Relaxed structures from a DFT study of interstitial C near the interface of SiO2 on 4H-SiC(1-100)

They can include metastable forms and reference structures, such as a clean host or a free molecule. Learned potentials proposed many of the starting structures, and made any amorphous part.

A periodic cell (C161H8O138Si224, charge -1, net moment 1 μB), relaxed in HSE06:
531
Lattice="12.3112 10.0772 0 -12.3112 10.0772 0 -0.1149 0.7693 25.09" pbc="T T T"
Si -4.684 5.17 0.197
Si 4.532 5.281 0.188
C -4.54 7.075 0.207
C 7.771 7.072 0.213
C -7.699 7.193 0.166
C 1.493 7.183 0.248
C 4.611 7.193 0.171
H -9.273 10.025 0.186
H 3.04 10.028 0.188
Si -4.682 15.245 0.202
Si 4.531 15.357 0.187
Si 1.482 5.292 0.322
Si 1.483 15.369 0.33
C 1.494 17.259 0.256
Si -1.565 5.144 0.364
C -1.564 7.037 0.379
Si -1.558 15.22 0.374
C -1.563 17.111 0.391
Si 3.029 2.784 1.128
C -3.16 4.54 1.139
Si -9.25 7.76 1.145
Si -6.14 7.771 1.065
Si 3.06 7.761 1.143
Si 6.171 7.771 1.069
Si -6.211 12.768 1.149
Si 3.031 12.861 1.133
C -3.156 14.617 1.142
C -6.233 14.654 1.061
C 6.078 14.654 1.06
Si -0.017 2.646 1.168
Si -3.126 2.695 1.242
C -0.012 4.533 1.176
C 3.036 4.677 1.19
Si -3.093 7.757 1.211
Si -0.028 7.759 1.195
Si 9.218 7.755 1.218
C -9.265 9.627 1.21
C -0.073 9.637 1.209
C 3.047 9.629 1.211
C -6.139 9.654 1.174
C -3.115 9.652 1.195
C 6.171 9.654 1.177
C 9.194 9.651 1.201
Si -0.012 12.724 1.173
Si -3.123 12.772 1.241
Si 6.1 12.768 1.153
C -0.005 14.61 1.188
C 3.039 14.755 1.195
Si -0.026 17.834 1.204
C -0.076 19.712 1.212
C 1.53 2.084 2.032
Si -7.716 10.278 2.032
Si 4.596 10.279 2.037
C -7.759 12.177 2.007
C 1.533 12.163 2.039
C 4.553 12.178 2.013
C -1.568 2.078 2.081
Si -10.81 10.268 2.053
Si -4.643 10.266 2.103
Si -1.585 10.262 2.109
Si 1.503 10.27 2.055
Si 7.666 10.265 2.108
Si 10.724 10.261 2.113
C -4.675 12.161 2.075
C -1.565 12.156 2.081
C 7.634 12.162 2.08
Si -6.201 5.215 2.883
Si -3.134 5.21 2.924
Si -0.034 5.198 2.947
Si 6.111 5.216 2.881
C -6.161 7.114 2.86
C -0.027 7.099 2.948
C 3.053 7.137 2.926
C 6.151 7.115 2.862
Si -3.129 15.287 2.926
C 3.055 17.213 2.928
Si 3.043 5.249 2.952
C -3.105 7.106 2.956
Si -0.026 15.275 2.959
Si 3.047 15.326 2.959
C -3.103 17.183 2.962
C -0.024 17.175 2.957
Si -1.573 2.701 3.842
Si 1.509 2.704 3.814
C -4.67 4.592 3.807
C -1.588 4.589 3.816
C 1.502 4.593 3.828
C 4.584 4.598 3.801
Si -7.707 7.749 3.791
Si -4.648 7.733 3.819
Si -1.566 7.73 3.843
Si 1.51 7.746 3.829
Si 7.663 7.733 3.824
Si 4.604 7.75 3.791
C -10.813 9.631 3.828
C -7.716 9.637 3.809
C 1.5 9.634 3.829
C 4.595 9.639 3.813
Si -7.742 12.784 3.798
Si -4.659 12.782 3.833
Si -1.569 12.779 3.841
Si 1.515 12.781 3.823
Si 4.571 12.784 3.806
Si 7.65 12.78 3.84
C -4.667 14.669 3.801
C -1.582 14.666 3.819
C 1.514 14.671 3.847
C 4.586 14.675 3.811
Si -1.564 17.807 3.85
Si 1.513 17.821 3.835
C -4.643 9.62 3.853
C -1.575 9.618 3.86
C 7.667 9.621 3.858
C 10.734 9.618 3.865
Si -0.033 0.181 4.729
C -0.032 2.079 4.708
Si -9.266 10.257 4.701
Si -6.188 10.261 4.711
Si -3.109 10.257 4.739
Si -0.032 10.26 4.728
Si 3.048 10.26 4.708
Si 6.122 10.26 4.721
Si 9.2 10.256 4.747
C -9.272 12.151 4.69
C -6.201 12.154 4.685
C -3.112 12.154 4.717
C -0.03 12.157 4.711
C 3.044 12.156 4.703
C 6.11 12.155 4.696
C 9.198 12.154 4.722
Si -4.659 5.222 5.591
Si -1.586 5.222 5.596
Si 1.486 5.225 5.595
Si 4.582 5.224 5.577
C -7.717 7.12 5.575
C -4.649 7.114 5.591
C -1.574 7.112 5.61
C 1.501 7.119 5.603
C 4.593 7.121 5.573
C 7.663 7.115 5.594
Si -4.654 15.301 5.584
Si -1.576 15.301 5.597
Si 1.504 15.3 5.622
Si 4.585 15.3 5.589
C -1.57 17.191 5.616
C 1.507 17.194 5.613
C 3.025 4.59 6.447
Si -0.044 2.704 6.482
C -3.116 4.591 6.481
C -0.057 4.594 6.486
Si -6.183 7.74 6.476
Si -3.112 7.74 6.493
Si -0.04 7.74 6.502
Si 3.05 7.742 6.48
Si 6.128 7.74 6.483
C -9.271 9.624 6.476
C -6.184 9.626 6.478
C -3.104 9.628 6.504
C -0.037 9.628 6.498
C 3.044 9.63 6.482
C 6.126 9.628 6.487
C 9.205 9.63 6.512
Si -9.28 12.777 6.458
Si -6.193 12.778 6.453
Si -3.108 12.782 6.49
Si -0.04 12.782 6.485
Si 3.039 12.778 6.477
Si 6.119 12.776 6.466
Si 9.201 12.778 6.498
C -6.193 14.665 6.45
C -3.107 14.67 6.47
C -0.045 14.671 6.494
C 3.049 14.669 6.497
C 6.114 14.665 6.466
Si -3.111 17.818 6.502
Si -0.038 17.816 6.509
Si 3.053 17.813 6.486
C -0.037 19.704 6.499
C 1.488 2.075 7.348
Si -7.729 10.252 7.346
C -7.733 12.141 7.303
C 4.583 12.149 7.328
C -4.655 12.153 7.344
C -1.567 2.085 7.395
Si -10.811 10.258 7.373
Si -4.646 10.262 7.37
Si -1.567 10.264 7.397
Si 1.502 10.259 7.377
Si 4.588 10.253 7.369
Si 7.661 10.257 7.388
Si 10.744 10.262 7.402
C -1.568 12.162 7.392
C 1.49 12.154 7.355
C 7.657 12.152 7.355
Si 3.009 5.222 8.214
C -6.176 7.112 8.242
C 6.137 7.111 8.245
Si -6.194 15.299 8.22
Si 6.113 15.295 8.236
Si -3.118 5.223 8.264
Si -0.072 5.224 8.271
C -3.114 7.117 8.266
C -0.055 7.116 8.28
C 3.045 7.115 8.252
Si -3.105 15.307 8.25
Si -0.055 15.301 8.277
Si 3.048 15.293 8.286
C -3.112 17.197 8.27
C -0.047 17.193 8.289
C 3.055 17.189 8.27
C 4.543 4.574 9.031
Si -7.736 12.773 9.05
Si 1.474 2.696 9.117
C -4.668 4.586 9.095
C 1.464 4.585 9.123
Si -7.697 7.73 9.141
Si -4.647 7.748 9.15
Si 1.501 7.739 9.142
C -10.817 9.625 9.149
C -7.721 9.614 9.113
C -4.639 9.633 9.14
C 4.592 9.607 9.128
Si -4.657 12.788 9.113
Si 1.48 12.77 9.126
Si 4.591 12.765 9.086
Si 7.649 12.768 9.129
C -4.641 14.667 9.078
C 1.481 14.661 9.146
Si -1.571 2.709 9.187
C -1.6 4.603 9.207
Si -1.594 7.747 9.182
Si 4.615 7.725 9.151
Si 7.659 7.747 9.178
C -1.565 9.636 9.173
C 1.492 9.627 9.15
C 7.672 9.629 9.153
C 10.751 9.634 9.175
Si -1.569 12.79 9.181
C -1.585 14.68 9.193
C 4.601 14.662 9.166
Si -1.595 17.821 9.19
Si 1.504 17.816 9.152
C -9.271 12.119 9.895
C 3.042 12.116 9.904
C -6.216 12.153 9.942
Si -9.258 10.225 9.997
Si 3.057 10.217 10.008
Si -6.191 10.276 9.982
Si -3.105 10.278 10.043
C 6.1 12.118 9.961
C -3.127 12.157 10.011
C 9.189 12.15 10.017
C -0.022 2.095 10.104
Si 6.124 10.207 10.061
Si -0.03 10.268 10.081
Si 9.207 10.263 10.053
C -0.024 12.172 10.101
Si -0.03 20.343 10.083
Si -4.679 5.231 10.84
Si 4.513 5.217 10.775
Si -4.667 15.325 10.84
Si 1.445 5.233 10.895
C -7.652 7.116 10.926
C -4.644 7.136 10.933
C 1.492 7.123 10.914
C 4.621 7.077 10.893
C 7.686 7.125 10.935
Si 1.469 15.308 10.915
C 1.508 17.2 10.928
Si -1.617 5.258 11.016
C -1.621 7.155 10.99
Si -1.604 15.329 10.996
Si 4.639 15.293 10.977
C -1.612 17.224 10.996
Si -9.289 12.776 11.593
Si 3.031 12.765 11.602
C -6.275 14.637 11.562
C 2.991 4.579 11.691
Si 3.104 7.691 11.738
Si 6.055 12.737 11.704
Si -6.266 12.793 11.697
C 3.021 14.659 11.73
C -3.208 4.562 11.777
Si -6.144 7.822 11.824
Si -0.043 7.763 11.796
C -9.241 9.569 11.778
C 3.067 9.561 11.781
C 6.139 9.588 11.816
C -6.176 9.7 11.751
C -3.107 9.714 11.837
C 9.219 9.69 11.836
Si -3.114 12.77 11.782
Si 9.195 12.755 11.789
C -3.179 14.634 11.801
C 6.193 14.62 11.843
Si -0.044 17.833 11.806
Si 3.101 17.772 11.765
Si -0.023 2.75 11.923
C -0.072 4.647 11.918
Si -3.156 7.834 11.868
C -0.029 9.625 11.877
Si -0.023 12.825 11.919
C -0.063 14.721 11.925
Si -3.17 17.894 11.882
C -0.019 19.7 11.878
Si 6.169 7.401 12.095
Si 4.609 10.241 12.647
Si -7.728 10.294 12.633
C 1.606 12.122 12.645
C -7.808 12.177 12.572
C 4.504 12.157 12.577
C 7.592 12.194 12.619
C -4.729 12.272 12.639
C -1.585 2.081 12.71
C 1.611 2.052 12.652
Si -10.742 10.225 12.677
Si 1.57 10.214 12.675
Si 7.63 10.316 12.675
Si -4.678 10.384 12.671
C -1.587 12.162 12.703
C -5.955 15.557 12.669
Si -1.555 10.295 12.787
Si 10.755 10.283 12.783
O -3.634 4.948 13.129
O 3.267 6.934 13.2
O -3.283 14.918 13.236
O 3.265 16.996 13.215
O -0.079 7.104 13.296
O -0.089 17.174 13.307
Si 3.002 5.34 13.393
Si 2.97 15.406 13.432
O -5.939 7.533 13.456
O -3.356 7.586 13.5
Si 7.138 14.514 13.499
O -3.399 17.649 13.518
Si 0.088 5.511 13.599
Si 0.059 15.58 13.618
H -1.653 2.471 13.734
H -1.657 12.561 13.723
O 6.329 7.767 13.757
Si -4.829 14.69 13.816
O 2.135 2.528 13.929
O 2.114 12.595 13.926
O 7.308 12.909 13.862
O -4.985 13.029 13.86
H -7.686 9.839 14.037
O 1.577 5.241 14.144
H 4.563 9.858 14.071
Si -8.534 12.878 14.102
Si 3.756 12.851 14.102
O -10.552 9.722 14.207
O 1.718 9.704 14.207
O -4.713 9.759 14.179
O 7.771 9.852 14.243
O 1.548 15.322 14.179
O 4.021 4.424 14.274
Si -4.667 8.132 14.32
O 3.982 14.48 14.307
Si 7.709 8.233 14.442
O -1.486 9.835 14.365
O 10.858 9.802 14.353
O -5.716 5.117 14.826
O -0.893 5.12 14.822
O -0.913 15.179 14.842
O -5.085 15.149 15.328
O -8.073 12.219 15.479
O 4.193 12.188 15.483
O 2.815 7.742 15.743
Si -10.489 9.02 15.653
Si 1.778 8.997 15.651
O 2.864 17.848 15.736
O -4.663 7.861 15.915
Si -1.116 9.417 15.89
Si -1.032 19.54 15.88
O 7.804 7.913 16.028
O 0.25 8.536 15.966
O 0.304 18.614 15.964
Si -0.915 4.741 16.392
O 5.133 6.411 16.397
Si -1.04 14.76 16.392
Si 6.128 15.242 16.365
O -1.24 3.163 16.506
O -7.175 6.442 16.493
O -1.327 13.168 16.475
O -2.347 8.676 16.604
Si -6.078 15.301 16.589
O -9.962 10.125 16.728
O 2.305 10.101 16.726
O 11.692 10.789 16.677
O -2.23 18.893 16.714
Si 4.046 7.533 16.794
Si -8.269 7.559 16.839
O -0.808 10.696 16.81
Si 4.178 12.947 16.909
Si -8.043 12.962 16.914
O -6.737 13.88 16.996
O 5.462 13.902 16.977
O -2.323 15.488 17.044
O 3.039 3.918 17.108
O 0.524 4.992 17.135
O -2.114 5.509 17.138
O 4.658 9.044 17.055
O -7.63 9.054 17.106
O 2.919 13.951 17.087
O -4.814 5.223 17.172
Si -3.805 8.372 17.227
O 0.369 15.009 17.204
Si 8.643 8.432 17.33
Si -0.519 2.077 17.457
Si -0.63 12.114 17.481
O 1.013 2.498 17.728
Si -8.667 10.185 17.709
Si 3.618 10.16 17.683
O 0.919 12.508 17.708
Si 1.611 3.997 17.837
Si 1.501 14.013 17.84
O -5.066 15.576 17.792
O -8.078 11.681 17.915
O 4.175 11.669 17.913
Si -3.489 5.546 17.988
O -4.51 9.661 17.972
O 7.833 9.681 18.031
Si -3.502 15.686 18.145
O 3.347 7.104 18.201
O 3.286 17.225 18.218
O -3.674 7.147 18.317
O -3.423 17.307 18.428
O -1.195 2.073 18.915
O -1.269 12.222 18.955
O -3.426 4.392 19.143
O -9.085 9.64 19.18
O 3.226 9.6 19.155
O -3.301 14.472 19.229
O 1.877 4.399 19.377
O 1.813 14.405 19.376
Si 3.376 8.028 19.532
Si -4.274 10.226 19.508
Si -8.953 8.063 19.552
O -2.707 9.804 19.645
Si 8.037 10.247 19.562
O 9.61 9.857 19.7
O -4.393 11.889 19.791
O 7.893 11.903 19.827
O -7.48 7.81 20.157
O 4.838 7.806 20.17
Si -3.715 13.341 20.35
Si 8.583 13.363 20.318
O 2.105 7.632 20.425
O -0.595 8.178 20.35
O -0.588 18.282 20.369
Si -0.984 2.174 20.515
O -5.284 9.342 20.48
O 7.029 9.348 20.521
O 2.103 17.743 20.462
Si -1.015 12.247 20.553
Si -1.617 9.388 20.757
Si -1.608 19.488 20.793
Si 1.247 4.37 20.862
Si 1.218 14.435 20.874
O 0.245 3.11 20.971
O 0.201 13.188 21.03
O 0.426 15.848 21.045
O -2.355 2.839 21.051
O 0.425 5.762 21.055
Si 0.645 7.369 21.055
Si -6.19 8.097 21.078
Si 6.125 8.091 21.094
O -0.749 10.729 21.059
O 11.564 10.756 21.1
O -2.391 12.851 21.146
Si 0.64 17.455 21.071
O -5.37 6.703 21.255
O 6.951 6.699 21.263
O 7.815 14.287 21.444
O -4.516 14.271 21.452
O 2.457 4.163 21.951
O -2.605 8.984 21.962
O 9.713 8.976 21.982
O 2.441 14.239 21.953
Si -4.502 5.672 22.173
Si -4.504 15.736 22.18
O -3.063 6.445 22.362
O -3.062 16.507 22.373
O -6.816 8.367 22.538
O 0.657 7.915 22.562
O 5.498 8.349 22.555
O 0.647 17.978 22.586
Si -2.92 7.903 23.085
O -9.37 8.983 23.144
O 2.945 8.985 23.141
Si -2.919 17.966 23.096
Si 2.75 4.517 23.502
Si 2.744 14.593 23.504
Si -7.832 8.939 23.631
Si 4.48 8.936 23.637
O -4.993 5.484 23.719
Si 1.414 8.8 23.659
O -11.547 10.301 23.71
O 0.767 10.306 23.705
O -4.994 15.554 23.726
Si 1.412 18.873 23.668
O 4.097 5.426 23.768
O -7.341 10.502 23.759
O 4.972 10.499 23.76
O 4.092 15.502 23.767
O 1.462 5.425 23.914
O -4.293 8.245 23.927
O 8.02 8.239 23.933
O -1.816 10.947 23.916
O 10.49 10.942 23.919
O -4.661 10.979 23.881
O 7.649 10.976 23.885
O 1.459 15.501 23.921
H -1.635 5.503 24.042
O -1.647 8.118 24.066
H -1.62 15.578 24.052
O -1.647 18.187 24.078
Si -0.332 1.032 24.587
O 2.861 3.269 24.572
Si -0.328 11.114 24.586
Si -6.134 11.198 24.575
Si 6.176 11.196 24.578
Si -3.239 11.285 24.623
Si 9.069 11.281 24.629
O 2.86 13.346 24.576
O -0.098 2.649 24.781
O -0.091 12.73 24.785
O -6.347 12.805 24.761
O 5.963 12.803 24.765
O -3.227 12.905 24.83
O 9.079 12.901 24.832
